Relaxed surfaces of Zr3Ga5 (Cmcm)

Miller indices refer to the conventional cell with roughly a = 8.9 Å, b = 7.1 Å, c = 9.0 Å. A slab's termination, or an adsorbate's site, needn't be the most stable one. Unless it was free, the lattice is the bulk crystal's, which may come from another functional.

A (111) slab (20 Ga and 12 Zr atoms), relaxed in RPBE:
32
Lattice="5.7428 0 0 1.2282 10.7553 0 0 0 23.282" pbc="T T F"
Ga 0.922 6.792 7.475
Ga 2.276 4.536 7.611
Ga 5.373 4.471 7.652
Ga 3.501 9.763 7.854
Ga 3.861 1.072 7.958
Zr 1.013 1.82 8.066
Zr 3.814 6.922 8.371
Zr 6.463 9.354 8.534
Zr 3.796 3.323 9.663
Ga 5.262 0.779 10.339
Zr 0.925 5.805 10.374
Ga 1.11 2.968 10.496
Ga 2.407 8.299 10.451
Zr 2.386 0.191 10.704
Ga 5.069 8.165 10.737
Ga 3.779 5.802 10.981
Ga 5.25 4.004 12.301
Ga 3.961 1.642 12.545
Zr 6.643 9.615 12.578
Ga 0.879 1.508 12.831
Ga 2.176 6.838 12.786
Zr 2.361 4.001 12.908
Ga 3.767 9.027 12.943
Zr 5.234 6.483 13.619
Zr 2.567 0.452 14.748
Zr 5.215 2.884 14.911
Zr 2.273 7.986 15.216
Ga 5.168 8.734 15.324
Ga 5.528 0.043 15.428
Ga 3.656 5.336 15.63
Ga 1.011 5.271 15.671
Ga 2.364 3.014 15.807

A (111) slab with F added as an adsorbate (1 F, 40 Ga and 24 Zr atoms), relaxed in RPBE with the first 32 atoms held:
65
Lattice="-11.4856 0 0 4.5146 -10.7553 0 0 0 23.282" pbc="T T F"
Ga -6.049 -3.963 6.225
Ga -0.306 -3.963 6.225
Ga -7.341 -6.285 6.402
Ga -1.598 -6.285 6.402
Ga -4.695 -6.22 6.361
Ga 1.047 -6.22 6.361
Ga -9.213 -0.992 6.604
Ga -3.47 -0.992 6.604
Ga -3.11 -9.683 6.708
Ga 2.633 -9.683 6.708
Zr -5.958 -8.936 6.816
Zr -0.215 -8.936 6.816
Zr -8.9 -3.833 7.121
Zr -3.157 -3.833 7.121
Zr -6.251 -1.401 7.284
Zr -0.508 -1.401 7.284
Zr -3.175 -7.432 8.413
Zr 2.567 -7.432 8.413
Ga -1.709 -9.976 9.089
Ga 4.034 -9.976 9.089
Zr -6.046 -4.95 9.124
Zr -0.303 -4.95 9.124
Ga -5.861 -7.787 9.246
Ga -0.118 -7.787 9.246
Ga -10.307 -2.457 9.201
Ga -4.564 -2.457 9.201
Zr -4.585 -10.564 9.454
Zr 1.158 -10.564 9.454
Ga -7.645 -2.591 9.487
Ga -1.903 -2.591 9.487
Ga -8.935 -4.953 9.731
Ga -3.192 -4.953 9.731
Ga -1.717 -6.757 11.027
Ga -7.46 -6.749 11.042
Ga -2.994 -9.138 11.31
Ga 2.738 -9.107 11.275
Zr -6.065 -1.173 11.327
Zr -0.336 -1.139 11.321
Ga 0.977 -3.914 11.541
Ga -6.099 -9.263 11.569
Ga -0.348 -9.253 11.579
Zr -4.603 -6.792 11.615
Zr 1.136 -6.761 11.641
Ga -4.742 -3.936 11.657
Ga -3.205 -1.758 11.723
Ga -8.95 -1.7 11.685
Zr -7.477 -4.258 12.329
Zr -1.702 -4.276 12.345
Zr -4.416 -10.262 13.512
Zr 1.365 -10.285 13.468
Zr -7.483 -7.877 13.644
Zr -1.735 -7.794 13.65
Zr 1.069 -2.748 13.978
Ga -7.581 -1.984 14.005
Ga -1.747 -2.012 14.043
Ga -1.485 -10.597 14.062
Ga 4.31 -10.702 14.183
Ga -3.343 -5.387 14.286
Zr -4.671 -2.685 14.309
Ga -5.962 -5.466 14.353
Ga -9.02 -5.407 14.364
Ga -0.166 -5.446 14.406
Ga -4.609 -7.701 14.548
Ga 1.153 -7.726 14.548
F -4.797 -2.475 16.224

A (111) slab with F added as an adsorbate (1 F, 40 Ga and 24 Zr atoms), relaxed in RPBE with the first 32 atoms held:
65
Lattice="-11.4856 0 0 4.5146 -10.7553 0 0 0 23.282" pbc="T T F"
Ga -6.049 -3.963 6.225
Ga -0.306 -3.963 6.225
Ga -7.341 -6.285 6.402
Ga -1.598 -6.285 6.402
Ga -4.695 -6.22 6.361
Ga 1.047 -6.22 6.361
Ga -9.213 -0.992 6.604
Ga -3.47 -0.992 6.604
Ga -3.11 -9.683 6.708
Ga 2.633 -9.683 6.708
Zr -5.958 -8.936 6.816
Zr -0.215 -8.936 6.816
Zr -8.9 -3.833 7.121
Zr -3.157 -3.833 7.121
Zr -6.251 -1.401 7.284
Zr -0.508 -1.401 7.284
Zr -3.175 -7.432 8.413
Zr 2.567 -7.432 8.413
Ga -1.709 -9.976 9.089
Ga 4.034 -9.976 9.089
Zr -6.046 -4.95 9.124
Zr -0.303 -4.95 9.124
Ga -5.861 -7.787 9.246
Ga -0.118 -7.787 9.246
Ga -10.307 -2.457 9.201
Ga -4.564 -2.457 9.201
Zr -4.585 -10.564 9.454
Zr 1.158 -10.564 9.454
Ga -7.645 -2.591 9.487
Ga -1.903 -2.591 9.487
Ga -8.935 -4.953 9.731
Ga -3.192 -4.953 9.731
Ga -1.727 -6.775 11.011
Ga -7.467 -6.749 11.058
Zr -6.031 -1.179 11.326
Zr -0.31 -1.126 11.29
Ga -2.987 -9.161 11.359
Ga 2.698 -9.152 11.36
Ga -6.127 -9.232 11.535
Ga 0.951 -3.912 11.532
Ga -0.302 -9.245 11.627
Zr -4.602 -6.782 11.641
Ga -4.755 -3.936 11.582
Zr 1.132 -6.744 11.661
Ga -8.944 -1.694 11.675
Ga -3.172 -1.723 11.722
Zr -1.745 -4.326 12.349
Zr -7.483 -4.23 12.334
Zr -4.524 -10.261 13.495
Zr 1.248 -10.398 13.689
Zr -7.494 -7.897 13.665
Zr -1.751 -7.668 13.676
Ga -1.712 -10.427 13.854
Ga -1.566 -2.086 13.913
Zr -10.321 -2.768 13.974
Zr -4.632 -2.689 14.036
Ga -7.545 -1.954 13.998
Ga 4.241 -10.692 14.233
Ga -8.98 -5.457 14.367
Ga -5.985 -5.438 14.368
Ga -0.109 -5.4 14.403
Ga -3.375 -5.345 14.397
Ga -4.61 -7.685 14.541
Ga 1.142 -7.745 14.577
F -4.135 -1.044 15.295

A (111) slab (40 Ga and 24 Zr atoms), relaxed in RPBE with the first 32 atoms held:
64
Lattice="-11.4856 0 0 4.5146 -10.7553 0 0 0 23.282" pbc="T T F"
Ga -6.049 -3.963 6.225
Ga -0.306 -3.963 6.225
Ga -7.341 -6.285 6.402
Ga -1.598 -6.285 6.402
Ga -4.695 -6.22 6.361
Ga 1.047 -6.22 6.361
Ga -9.213 -0.992 6.604
Ga -3.47 -0.992 6.604
Ga -3.11 -9.683 6.708
Ga 2.633 -9.683 6.708
Zr -5.958 -8.936 6.816
Zr -0.215 -8.936 6.816
Zr -8.9 -3.833 7.121
Zr -3.157 -3.833 7.121
Zr -6.251 -1.401 7.284
Zr -0.508 -1.401 7.284
Zr -3.175 -7.432 8.413
Zr 2.567 -7.432 8.413
Ga -1.709 -9.976 9.089
Ga 4.034 -9.976 9.089
Zr -6.046 -4.95 9.124
Zr -0.303 -4.95 9.124
Ga -5.861 -7.787 9.246
Ga -0.118 -7.787 9.246
Ga -10.307 -2.457 9.201
Ga -4.564 -2.457 9.201
Zr -4.585 -10.564 9.454
Zr 1.158 -10.564 9.454
Ga -7.645 -2.591 9.487
Ga -1.903 -2.591 9.487
Ga -8.935 -4.953 9.731
Ga -3.192 -4.953 9.731
Ga -7.462 -6.753 11.052
Ga -1.719 -6.753 11.052
Ga -3.005 -9.116 11.295
Ga 2.734 -9.114 11.294
Zr -6.067 -1.142 11.327
Zr -0.327 -1.141 11.33
Ga -4.79 -3.92 11.54
Ga 0.95 -3.92 11.535
Ga -6.09 -9.255 11.582
Ga -0.346 -9.253 11.584
Zr -4.609 -6.76 11.655
Zr 1.135 -6.756 11.658
Ga -8.947 -1.727 11.698
Ga -3.205 -1.731 11.698
Zr -7.481 -4.273 12.366
Zr -1.74 -4.274 12.368
Zr -4.398 -10.299 13.503
Zr 1.344 -10.305 13.5
Zr -7.498 -7.879 13.661
Zr -1.756 -7.88 13.662
Zr -4.697 -2.773 13.969
Zr 1.048 -2.779 13.969
Ga -7.549 -2.024 14.07
Ga -1.801 -2.027 14.073
Ga -1.44 -10.719 14.184
Ga 4.307 -10.719 14.18
Ga -5.956 -5.487 14.408
Ga -0.216 -5.489 14.41
Ga -9.055 -5.432 14.376
Ga -3.313 -5.426 14.379
Ga -4.61 -7.742 14.564
Ga 1.135 -7.746 14.561
